Relaxed surfaces of VCu3Te4 (P-43m)

Miller indices refer to the conventional cell with roughly a = 5.8 Å. A slab's termination, or an adsorbate's site, needn't be the most stable one. Unless it was free, the lattice is the bulk crystal's, which may come from another functional.

A (311) slab (18 Cu, 24 Te and 6 V atoms), relaxed in r2SCAN+rVV10 with the first 20 atoms held:
48
Lattice="8.2751 0 0 4.1376 13.7227 0 0 0 25.1885" pbc="T T F"
Te 2.094 4.359 10.809
Te 6.181 4.359 10.809
Te 4.138 11.258 10.83
Te 8.275 11.213 10.851
Cu 4.138 0 11.266
Cu 2.069 6.861 11.266
Cu 6.206 6.861 11.266
V 8.275 4.99 12.148
Te 2.044 0.616 12.573
Te 6.232 0.616 12.573
Te 4.138 7.47 12.616
Te 8.275 7.515 12.594
Cu 2.069 3.119 13.03
Cu 6.206 3.119 13.03
Cu 4.138 9.98 13.03
V 4.138 1.248 13.912
Te 6.232 10.596 14.337
Te 10.319 10.596 14.337
Te 8.275 3.727 14.38
Te 4.138 3.773 14.359
Te 6.264 11.879 7.235
Te 10.286 11.879 7.235
Te 8.275 1.917 7.905
Cu 4.138 7.616 8.067
Cu 1.969 0.441 8.19
Cu 6.306 0.441 8.19
V 8.275 12.509 8.616
Te 4.138 1.337 9.091
Te 6.304 8.133 9.052
Te 10.247 8.133 9.052
Cu 6.201 10.661 9.461
Cu 10.349 10.661 9.461
Cu 8.275 3.461 9.823
V 4.138 8.755 10.402
Cu 8.275 6.242 14.806
Cu 6.155 13.11 14.798
Cu 10.395 13.11 14.798
V 4.138 11.237 15.687
Te 2.09 6.824 16.187
Te 6.185 6.824 16.187
Te 8.275 13.595 16.158
Te 4.138 13.702 16.222
Cu 4.138 2.298 16.296
Cu 6.171 9.366 16.584
Cu 10.38 9.366 16.584
V 8.275 7.581 17.28
Te 4.138 10.108 17.924
Te 8.275 9.949 17.962

A (100) slab (24 Cu, 32 Te and 8 V atoms), relaxed in r2SCAN+rVV10 with the first 22 atoms held:
64
Lattice="8.2751 0 0 0 8.2751 0 0 0 37.9655" pbc="T T F"
V 0 0 16.057
Cu 2.069 2.069 16.057
Cu 6.206 2.069 16.057
V 4.138 4.138 16.057
Cu 2.069 6.206 16.057
Cu 6.206 6.206 16.057
Te 2.094 0 17.538
Te 6.181 0 17.538
Te 2.044 4.138 17.538
Te 6.232 4.138 17.538
Cu 0 0 18.983
Cu 4.138 4.138 18.983
Te 4.138 2.044 20.428
Te 0 2.094 20.428
Te 0 6.181 20.428
Te 4.138 6.232 20.428
V 0 0 21.908
Cu 2.069 2.069 21.908
Cu 6.206 2.069 21.908
V 4.138 4.138 21.908
Cu 2.069 6.206 21.908
Cu 6.206 6.206 21.908
Cu 0 0 7.654
Te 4.138 2.137 8.671
Te 4.138 6.138 8.671
Te 0 2.167 8.762
Te 0 6.108 8.762
V 0 0 10.248
Cu 2.115 2.065 10.205
Cu 6.16 2.065 10.205
V 4.138 4.138 10.201
Cu 2.115 6.211 10.205
Cu 6.16 6.211 10.205
Te 2.098 0 11.693
Te 6.177 0 11.693
Te 2.034 4.138 11.696
Te 6.242 4.138 11.696
Cu 0 0 13.136
Cu 4.138 4.138 13.128
Te 4.138 2.045 14.577
Te 0 2.096 14.578
Te 0 6.179 14.578
Te 4.138 6.23 14.577
Te 2.092 0 23.388
Te 6.183 0 23.388
Te 2.041 4.138 23.388
Te 6.234 4.138 23.388
Cu 0 0 24.838
Cu 4.138 4.138 24.83
Te 4.138 2.04 26.273
Te 0 2.104 26.27
Te 0 6.171 26.27
Te 4.138 6.235 26.273
V 4.138 4.138 27.718
V 0 0 27.765
Cu 2.073 2.023 27.76
Cu 6.202 2.023 27.76
Cu 2.073 6.252 27.76
Cu 6.202 6.252 27.76
Te 1.971 4.138 29.204
Te 6.304 4.138 29.204
Te 2 0 29.294
Te 6.275 0 29.294
Cu 4.138 4.138 30.311
